Relaxed point defects in WTi3C4 (C2/m)

Each is one defect in a periodic cell, named by the atoms that it adds and removes. Nearby atoms may have rearranged, and its site needn't be the most stable one. Unless it was free, the lattice is the bulk crystal's, which may come from another functional.

Cu in place of one Ti atom (C40CuTi29W10), relaxed in r2SCAN:
80
Lattice="-4.1495 7.6525 -5.2042 -4.1495 -7.6525 -5.2042 -10.1615 0 0.0155" pbc="T T T"
W -18.449 0.002 -10.389
C -14.759 0.002 -9.795
Ti -16.103 -1.52 -9.075
Ti -11.068 0.002 -9.078
Ti -16.104 1.523 -9.075
C -12.442 -1.555 -8.483
C -7.367 0.002 -8.459
C -12.442 1.559 -8.484
Ti -13.842 -3.023 -7.794
Ti -8.761 -1.531 -7.802
Cu -13.842 0.001 -7.794
Ti -8.761 1.535 -7.801
Ti -13.842 3.026 -7.794
C -15.222 -4.591 -7.129
C -10.143 -3.06 -7.14
C -15.242 -1.555 -7.104
C -10.156 0.002 -7.144
C -15.242 1.559 -7.104
C -10.143 3.063 -7.14
C -15.222 4.594 -7.129
Ti -11.565 -4.592 -6.508
Ti -6.492 -3.075 -6.511
Ti -11.581 -1.52 -6.512
Ti -6.455 0.002 -6.525
Ti -11.581 1.523 -6.512
Ti -6.492 3.079 -6.51
Ti -11.565 4.596 -6.508
C -12.922 -6.119 -5.839
C -7.841 -4.585 -5.848
C -12.926 -3.051 -5.842
C -7.853 -1.529 -5.848
C -12.926 0.002 -5.793
C -7.853 1.532 -5.848
C -12.926 3.055 -5.842
C -7.841 4.589 -5.848
C -12.922 6.122 -5.839
W -9.227 -6.134 -5.179
W -14.303 -4.58 -5.19
W -9.233 -3.069 -5.194
W -14.308 -1.516 -5.204
W -9.235 0.002 -5.198
W -14.308 1.519 -5.204
W -9.232 3.072 -5.193
W -14.302 4.584 -5.189
W -9.227 6.137 -5.179
C -5.531 0.002 -4.559
C -5.521 -6.12 -4.55
C -10.609 -4.598 -4.541
C -5.532 -3.064 -4.55
C -10.613 -1.53 -4.544
C -10.613 1.534 -4.544
C -5.533 3.067 -4.55
C -10.609 4.602 -4.541
C -5.521 6.124 -4.55
Ti -6.881 -4.574 -3.888
Ti -11.97 -3.057 -3.875
Ti -6.891 -1.527 -3.898
Ti -6.89 1.531 -3.898
Ti -11.97 3.06 -3.875
Ti -6.881 4.578 -3.888
Ti -11.964 0.002 -3.844
C -3.23 -4.589 -3.258
C -8.313 -3.058 -3.253
C -3.228 -1.525 -3.25
C -8.314 0.002 -3.256
C -3.228 1.529 -3.25
C -8.313 3.061 -3.253
C -3.23 4.593 -3.258
Ti -4.612 -3.047 -2.597
Ti -9.693 -1.538 -2.589
Ti -4.612 0.002 -2.597
Ti -9.693 1.542 -2.589
Ti -4.612 3.05 -2.597
C -5.996 -1.525 -1.944
C -11.071 0.002 -1.923
C -5.996 1.529 -1.944
Ti -2.333 -1.527 -1.296
Ti -7.421 0.002 -1.335
Ti -2.333 1.531 -1.296
C -3.693 0.002 -0.635

Cu in place of one W atom (C40CuTi30W9), relaxed in r2SCAN:
80
Lattice="-4.1495 7.6525 -5.2042 -4.1495 -7.6525 -5.2042 -10.1615 0 0.0155" pbc="T T T"
Cu -18.458 0.001 -10.391
C -14.767 0.002 -9.748
Ti -16.146 -1.514 -9.08
Ti -11.007 0.002 -9.115
Ti -16.145 1.518 -9.081
C -12.462 -1.528 -8.462
C -12.462 1.531 -8.462
C -7.349 0.002 -8.41
Ti -13.846 -3.068 -7.791
Ti -8.746 -1.508 -7.83
Ti -13.844 0.002 -7.796
Ti -8.746 1.511 -7.83
Ti -13.846 3.071 -7.791
C -10.13 0.002 -7.158
C -15.225 -4.594 -7.132
C -10.142 -3.06 -7.141
C -15.22 -1.531 -7.128
C -15.22 1.535 -7.128
C -10.141 3.064 -7.141
C -15.225 4.597 -7.132
Ti -11.544 -4.563 -6.512
Ti -6.479 -3.058 -6.507
Ti -11.551 -1.522 -6.523
Ti -6.476 0.002 -6.481
Ti -11.551 1.526 -6.523
Ti -6.479 3.061 -6.508
Ti -11.544 4.567 -6.512
C -12.917 -6.071 -5.841
C -7.846 -4.587 -5.846
C -12.92 -3.056 -5.844
C -7.842 -1.527 -5.841
C -12.923 0.002 -5.841
C -7.842 1.531 -5.841
C -12.92 3.059 -5.844
C -7.846 4.59 -5.846
C -12.917 6.074 -5.841
W -9.227 -6.115 -5.195
W -14.308 -4.64 -5.188
W -9.227 -3.04 -5.195
W -14.308 -1.543 -5.188
W -9.227 0.001 -5.195
W -14.308 1.547 -5.188
W -9.227 3.043 -5.195
W -14.308 4.643 -5.188
W -9.227 6.118 -5.195
C -5.537 -6.071 -4.55
C -10.612 -1.528 -4.55
C -10.612 1.531 -4.55
C -5.538 6.074 -4.55
C -10.608 -4.587 -4.544
C -5.534 -3.056 -4.547
C -5.531 0.002 -4.549
C -5.534 3.059 -4.547
C -10.608 4.59 -4.544
Ti -6.91 -4.563 -3.879
Ti -11.975 -3.057 -3.883
Ti -6.903 -1.522 -3.868
Ti -11.978 0.002 -3.909
Ti -6.903 1.525 -3.868
Ti -11.975 3.061 -3.883
Ti -6.91 4.567 -3.879
C -3.229 -4.594 -3.259
C -3.235 -1.531 -3.263
C -3.235 1.535 -3.263
C -3.23 4.597 -3.259
C -8.313 -3.06 -3.249
C -8.324 0.002 -3.233
C -8.313 3.064 -3.249
Ti -4.608 -3.068 -2.599
Ti -9.708 -1.508 -2.561
Ti -4.61 0.002 -2.595
Ti -9.708 1.511 -2.561
Ti -4.608 3.071 -2.599
C -11.105 0.002 -1.981
C -5.992 -1.528 -1.928
C -5.992 1.531 -1.928
Ti -2.309 -1.514 -1.31
Ti -7.448 0.002 -1.275
Ti -2.309 1.518 -1.31
C -3.687 0.002 -0.643

Cu in place of one C atom (C39CuTi30W10), relaxed in r2SCAN:
80
Lattice="-4.1495 7.6525 -5.2042 -4.1495 -7.6525 -5.2042 -10.1615 0 0.0155" pbc="T T T"
W -18.427 0 -10.39
Cu -14.836 0 -9.726
Ti -11.061 0 -9.102
Ti -16.265 -1.683 -9.02
Ti -16.265 1.683 -9.02
C -12.46 -1.535 -8.458
C -7.396 0 -8.456
C -12.46 1.535 -8.458
Ti -13.846 -3.042 -7.81
Ti -8.785 -1.518 -7.789
Ti -8.785 1.518 -7.789
Ti -13.846 3.042 -7.81
Ti -13.771 0 -7.641
C -15.221 -4.595 -7.135
C -10.143 -3.057 -7.14
C -15.226 -1.53 -7.135
C -10.141 0 -7.147
C -15.226 1.53 -7.135
C -10.143 3.057 -7.14
C -15.221 4.595 -7.135
Ti -11.561 -4.61 -6.494
Ti -6.485 -3.072 -6.481
Ti -11.543 -1.542 -6.502
Ti -6.477 0 -6.541
Ti -11.543 1.542 -6.502
Ti -6.485 3.072 -6.481
Ti -11.561 4.61 -6.494
C -7.815 -4.569 -5.862
C -7.815 4.569 -5.862
C -12.924 -6.12 -5.841
C -12.931 -3.063 -5.842
C -7.848 -1.522 -5.843
C -12.911 0 -5.819
C -7.848 1.522 -5.843
C -12.931 3.063 -5.842
C -12.924 6.12 -5.841
W -9.105 -5.979 -5.25
W -14.325 -4.583 -5.214
W -9.248 -3.054 -5.19
W -4.16 -1.538 -5.198
W -9.227 0 -5.19
W -4.16 1.538 -5.198
W -9.248 3.054 -5.19
W -14.325 4.583 -5.214
W -9.105 5.979 -5.25
C -5.525 -6.121 -4.557
C -5.538 -3.057 -4.55
C -5.529 0 -4.556
C -5.538 3.057 -4.55
C -5.525 6.121 -4.557
C -10.621 -4.591 -4.542
C -10.616 -1.528 -4.546
C -10.616 1.528 -4.546
C -10.621 4.591 -4.542
Ti -6.875 -4.577 -3.868
Ti -11.96 -3.036 -3.88
Ti -6.887 -1.539 -3.904
Ti -11.981 0 -3.883
Ti -6.887 1.539 -3.904
Ti -11.96 3.036 -3.88
Ti -6.875 4.577 -3.868
C -8.313 -3.061 -3.255
C -3.229 -1.529 -3.266
C -8.321 0 -3.28
C -3.229 1.529 -3.266
C -8.313 3.061 -3.255
C -3.252 -4.566 -3.248
C -3.252 4.566 -3.248
Ti -4.615 -3.065 -2.629
Ti -9.709 -1.543 -2.591
Ti -4.624 0 -2.567
Ti -9.709 1.543 -2.591
Ti -4.615 3.065 -2.629
C -5.992 -1.531 -1.931
C -11.079 0 -1.928
C -5.992 1.531 -1.931
Ti -7.493 0 -1.463
Ti -2.315 -1.513 -1.321
Ti -2.315 1.513 -1.321
C -3.696 0 -0.643
